Relaxed crystal structures

Y2Zn3 (Cmcm), relaxed in r2SCAN:
{"group": "Cmcm", "cell": {"a": 3.664, "b": 26.665, "c": 4.386}, "sites": [["Y", "4c", 0, 0.0717, 0.25], ["Y", "4c", 0, 0.7926, 0.25], ["Zn", "4c", 0, 0.3825, 0.25], ["Zn", "4c", 0, 0.4767, 0.25], ["Zn", "4c", 0, 0.6694, 0.25]]}

Y2Zn3 (Immm), relaxed in r2SCAN:
{"group": "Immm", "cell": {"a": 9.098, "b": 5.464, "c": 4.234}, "sites": [["Y", "4f", 0.202, 0.5, 0], ["Zn", "2a", 0, 0, 0], ["Zn", "4h", 0, 0.2628, 0.5]]}

Y2Zn3 (Cmcm), relaxed in PBEsol:
{"group": "Cmcm", "cell": {"a": 3.551, "b": 26.484, "c": 4.383}, "sites": [["Y", "4c", 0, 0.0723, 0.25], ["Y", "4c", 0, 0.7919, 0.25], ["Zn", "4c", 0, 0.3822, 0.25], ["Zn", "4c", 0, 0.4768, 0.25], ["Zn", "4c", 0, 0.6698, 0.25]]}

Y2Ga3 (Cmcm), relaxed in r2SCAN:
{"group": "Cmcm", "cell": {"a": 4.208, "b": 25.459, "c": 4.127}, "sites": [["Y", "4c", 0, 0.0726, 0.25], ["Y", "4c", 0, 0.7965, 0.25], ["Ga", "4c", 0, 0.3811, 0.25], ["Ga", "4c", 0, 0.4761, 0.25], ["Ga", "4c", 0, 0.6746, 0.25]]}

Y2Ga3 (I4/mmm), relaxed in r2SCAN:
{"group": "I4/mmm", "cell": {"a": 3.404, "c": 18.565}, "sites": [["Y", "4e", 0, 0, 0.3951], ["Ga", "2a", 0, 0, 0], ["Ga", "4e", 0, 0, 0.2166]]}

Y2Mg3 (I4/mmm), relaxed in r2SCAN:
{"group": "I4/mmm", "cell": {"a": 3.787, "c": 18.659}, "sites": [["Y", "4e", 0, 0, 0.402], ["Mg", "2a", 0, 0, 0], ["Mg", "4e", 0, 0, 0.2074]]}

Y2Al3 (Fdd2), relaxed in r2SCAN:
{"group": "Fdd2", "cell": {"a": 10.136, "b": 15.065, "c": 5.906}, "sites": [["Y", "16b", 0.0777, 0.1986, 0], ["Al", "8a", 0, 0, 0.1859], ["Al", "16b", 0.0734, 0.1207, 0.5024]]}

Y2B3 (Cmcm), relaxed in r2SCAN:
{"group": "Cmcm", "cell": {"a": 3.82, "b": 23.13, "c": 3.276}, "sites": [["Y", "4c", 0, 0.0624, 0.25], ["Y", "4c", 0, 0.8122, 0.25], ["B", "4c", 0, 0.3969, 0.25], ["B", "4c", 0, 0.4801, 0.25], ["B", "4c", 0, 0.6393, 0.25]]}
